Relaxed surfaces of SbNbTi8H3Ga2 (P4/mmm)

Miller indices refer to the conventional cell with roughly a = 4.1 Å, c = 12.3 Å. A slab's termination, or an adsorbate's site, needn't be the most stable one. Unless it was free, the lattice is the bulk crystal's, which may come from another functional.

A (001) slab (2 Ga, 3 H, 1 Nb, 1 Sb and 8 Ti atoms, net moment 1.9 μB), relaxed in r2SCAN with the first 5 atoms held:
15
Lattice="4.0929 0 0 0 4.0929 0 0 0 24.8797" pbc="T T F"
Ga 0 0 11.481
Ti 2.046 2.046 11.511
Ti 2.046 0 13.498
Ti 0 2.046 13.498
H 2.046 2.046 13.498
Sb 0 0 7.39
Nb 2.046 2.046 7.559
Ti 2.046 0 9.544
Ti 0 2.046 9.544
H 2.046 2.046 9.53
Ga 0 0 15.484
Ti 2.046 2.046 15.506
Ti 2.046 0 17.362
Ti 0 2.046 17.362
H 2.046 2.046 17.483

A (100) slab (6 Ga, 9 H, 3 Nb, 3 Sb and 24 Ti atoms, net moment 1.3 μB), relaxed in r2SCAN with the first 15 atoms held:
45
Lattice="4.0929 0 0 0 12.2167 0 0 0 25.0122" pbc="T T F"
Nb 2.046 0 11.483
H 2.046 2.117 11.483
Ti 0 2.157 11.483
Ti 2.046 4.121 11.483
Ti 0 6.108 11.483
H 2.046 6.108 11.483
Ti 2.046 8.096 11.483
Ti 0 10.06 11.483
H 2.046 10.1 11.483
Sb 0 0 13.529
Ti 2.046 2.157 13.529
Ga 0 4.091 13.529
Ti 2.046 6.108 13.529
Ga 0 8.125 13.529
Ti 2.046 10.06 13.529
H 2.046 2.057 7.424
H 2.046 6.108 7.443
H 2.046 10.159 7.424
Nb 2.046 0 7.507
Ti 0 2.034 7.512
Ti 2.046 4.087 7.544
Ti 2.046 8.13 7.544
Ti 0 10.182 7.512
Ti 0 6.108 7.551
Ti 2.046 2.134 9.442
Ga 0 4.083 9.449
Ti 2.046 6.108 9.414
Ga 0 8.134 9.449
Ti 2.046 10.083 9.442
Sb 0 0 9.501
Ti 2.046 4.089 15.546
Ti 0 6.108 15.547
Ti 2.046 8.128 15.546
Nb 2.046 0 15.621
Ti 0 2.075 15.585
H 2.046 2.085 15.593
H 2.046 6.108 15.551
Ti 0 10.142 15.585
H 2.046 10.132 15.593
Ga 0 4.113 17.463
Ga 0 8.104 17.463
Ti 2.046 6.108 17.604
Ti 2.046 2.22 17.699
Ti 2.046 9.997 17.699
Sb 0 0 17.774

A (113) slab (10 Ga, 15 H, 5 Nb, 5 Sb and 40 Ti atoms, net moment 14.9 μB), relaxed in r2SCAN with the first 18 atoms held:
75
Lattice="5.7882 0 0 2.8941 14.9877 0 0 0 26.5284" pbc="T T F"
H 5.788 6.556 12.014
H 2.894 1.626 12.061
H 2.894 11.684 12.108
Ti 1.447 0.788 13.241
Ti 4.341 0.788 13.241
Ti 2.894 3.246 13.213
Ga 5.788 3.27 13.23
Ti 1.447 5.685 13.171
Ti 4.341 5.685 13.171
Sb 2.894 8.281 13.241
Nb 5.788 8.281 13.241
Ti 4.341 10.878 13.311
Ti 7.235 10.878 13.311
Ti 2.894 13.317 13.269
Ga 5.788 13.293 13.252
H 2.894 4.879 14.373
H 2.894 14.937 14.42
H 5.788 10.007 14.467
H 2.894 14.986 7.556
Sb 2.894 11.697 8.177
Ga 5.788 6.613 8.489
Ti 4.404 9.13 8.518
Ti 7.172 9.13 8.518
Ga 2.894 1.647 8.551
Ti 5.788 1.602 8.62
Ti 1.525 4.167 8.602
Ti 4.263 4.167 8.602
Ti 2.894 6.518 8.557
Ti 4.291 14.222 8.639
Ti 7.285 14.222 8.639
Nb 5.788 11.599 8.691
H 2.894 8.259 9.647
H 5.788 3.287 9.734
H 5.788 13.389 9.759
Nb 2.894 10.035 10.724
Ti 1.454 7.4 10.793
Ti 4.335 7.4 10.793
Ga 5.788 0.003 10.915
Ti 1.43 2.477 10.881
Ti 4.358 2.477 10.881
Ti 5.788 4.924 10.851
Ga 2.894 4.964 10.884
Ti 4.327 12.568 10.913
Ti 7.249 12.568 10.913
Ti 5.788 14.974 10.924
Sb 5.788 9.958 10.963
Sb 5.788 6.602 15.517
Ga 2.894 1.572 15.566
Ti 5.788 1.589 15.554
Ti 1.461 3.994 15.569
Ti 4.327 3.994 15.569
Ga 2.894 11.598 15.596
Ti 5.788 11.636 15.638
Ti 4.359 14.087 15.604
Ti 7.217 14.087 15.604
Ti 4.335 9.155 15.685
Ti 7.241 9.155 15.685
Nb 2.894 6.526 15.76
H 5.788 3.173 16.721
H 2.894 8.312 16.837
H 5.788 13.26 16.766
Ti 1.495 2.34 17.841
Ti 4.293 2.34 17.841
Nb 5.788 4.961 17.788
Ti 2.894 10.04 17.916
Ti 4.266 12.396 17.878
Ti 7.311 12.396 17.878
Ga 2.894 14.92 17.923
Ti 5.788 14.959 17.857
Ti 4.404 7.433 17.961
Ti 7.173 7.433 17.961
Ga 5.788 9.941 17.978
Sb 2.894 4.866 18.305
H 2.894 1.575 18.921
H 2.894 11.629 18.991

A (201) slab (12 Ga, 18 H, 6 Nb, 6 Sb and 48 Ti atoms, net moment 8.6 μB), relaxed in r2SCAN with the first 37 atoms held:
90
Lattice="4.0929 0 0 0 24.7738 0 0 0 28.2022" pbc="T T F"
Ti 2.046 3.05 11.758
Ga 0 15.408 11.753
Ti 0 5.01 12.086
H 2.046 5.01 12.086
Ti 2.046 17.397 12.086
Ti 2.046 6.97 12.414
Ga 0 19.386 12.419
Ti 0 8.907 12.739
H 2.046 8.947 12.745
Ti 2.046 21.294 12.739
Nb 2.046 11.035 13.095
Sb 0 23.421 13.095
H 2.046 13.122 13.445
Ti 2.046 0.775 13.452
Ti 0 13.162 13.452
Ga 0 2.683 13.771
Ti 2.046 15.099 13.776
Ti 2.046 4.672 14.104
Ti 0 17.059 14.104
H 2.046 17.059 14.104
Ga 0 6.661 14.438
Ti 2.046 19.019 14.433
Ti 2.046 8.569 14.757
Ti 0 20.956 14.757
H 2.046 20.995 14.764
Sb 0 10.696 15.114
Nb 2.046 23.083 15.114
Ti 0 0.437 15.47
H 2.046 0.397 15.463
Ti 2.046 12.824 15.47
Ti 2.046 2.374 15.794
Ga 0 14.732 15.79
Ti 0 4.334 16.123
H 2.046 4.334 16.123
Ti 2.046 16.721 16.123
Ti 2.046 6.294 16.451
Ga 0 18.71 16.456
H 2.046 1.817 7.476
Ti 0 1.833 7.583
Ti 2.046 3.715 7.909
H 2.046 5.702 8.11
Ti 0 5.675 8.227
Ti 2.046 7.649 8.525
H 2.046 9.674 8.741
Ti 0 9.683 8.837
Sb 0 24.104 8.998
Nb 2.046 11.693 9.173
Ti 2.046 1.421 9.402
H 2.046 13.736 9.424
Ti 0 13.709 9.511
Ga 0 3.38 9.8
Ti 2.046 15.708 9.887
Ti 2.046 5.389 10.063
H 2.046 17.693 10.131
Ti 0 17.692 10.226
Ga 0 7.358 10.418
Ti 2.046 19.66 10.539
Ti 2.046 9.271 10.724
Ti 0 21.716 10.754
H 2.046 21.673 10.767
Nb 2.046 23.707 11.047
Sb 0 11.365 11.139
Ti 0 1.085 11.425
H 2.046 1.061 11.42
Ti 2.046 13.477 11.433
Ti 0 8.295 16.802
H 2.046 8.282 16.803
Ti 2.046 20.654 16.783
Nb 2.046 10.336 17.173
Sb 0 22.819 17.227
Ti 0 12.392 17.48
H 2.046 12.397 17.488
Ti 2.046 0.212 17.639
Ga 0 2.067 17.695
Ti 2.046 14.38 17.777
H 2.046 16.347 18.111
Ti 0 16.361 18.097
Ti 2.046 3.986 18.166
Ga 0 5.984 18.332
Ti 2.046 18.316 18.425
H 2.046 20.222 18.753
Ti 0 20.274 18.759
Ti 2.046 7.819 18.87
Nb 2.046 22.099 19.158
Sb 0 9.986 19.298
Ti 2.046 12.176 19.587
Ga 0 14.081 19.669
Ti 2.046 15.991 20.132
Ga 0 17.993 20.312
Ti 2.046 19.762 20.763

A (001) slab (8 Ga, 12 H, 4 Nb, 4 Sb and 32 Ti atoms, net moment 1.7 μB), relaxed in r2SCAN:
60
Lattice="5.7882 0 0 0 11.5765 0 0 0 26.9967" pbc="T T F"
Sb 2.894 3.08 7.419
Sb 0 11.391 7.419
Nb 2.894 0.207 7.627
Nb 0 2.687 7.627
Ti 1.447 1.447 9.544
Ti 4.341 1.447 9.544
H 0 2.953 9.541
Ti 1.425 4.388 9.549
Ti 4.364 4.388 9.549
H 2.894 5.811 9.543
H 0 8.659 9.543
Ti 1.47 10.083 9.549
Ti 4.319 10.083 9.549
H 2.894 11.518 9.541
Ti 1.447 7.235 9.629
Ti 4.341 7.235 9.629
Ti 0 2.914 11.497
Ga 2.894 2.916 11.481
Ga 0 5.796 11.5
Ti 2.894 5.817 11.493
Ti 0 8.653 11.493
Ga 2.894 8.675 11.5
Ga 0 11.555 11.481
Ti 2.894 11.557 11.497
H 2.894 0 13.496
Ti 1.447 1.447 13.488
Ti 4.341 1.447 13.488
H 0 2.894 13.496
Ti 1.447 4.341 13.498
Ti 4.341 4.341 13.498
H 2.894 5.789 13.5
Ti 1.447 7.235 13.509
Ti 4.341 7.235 13.509
H 0 8.682 13.5
Ti 1.447 10.129 13.498
Ti 4.341 10.129 13.498
Ga 0 0.007 15.496
Ti 2.894 0.029 15.504
Ti 0 2.865 15.504
Ga 2.894 2.887 15.496
Ga 0 5.766 15.516
Ti 2.894 5.769 15.499
Ti 0 8.702 15.499
Ga 2.894 8.704 15.516
Ti 1.447 1.447 17.368
Ti 4.341 1.447 17.368
Ti 1.47 4.295 17.448
Ti 4.319 4.295 17.448
Ti 1.425 10.176 17.448
Ti 4.364 10.176 17.448
H 2.894 0.023 17.454
H 0 2.871 17.454
H 2.894 5.73 17.456
Ti 1.447 7.235 17.453
Ti 4.341 7.235 17.453
H 0 8.741 17.456
Nb 2.894 5.996 19.37
Nb 0 8.475 19.37
Sb 0 5.602 19.578
Sb 2.894 8.868 19.578
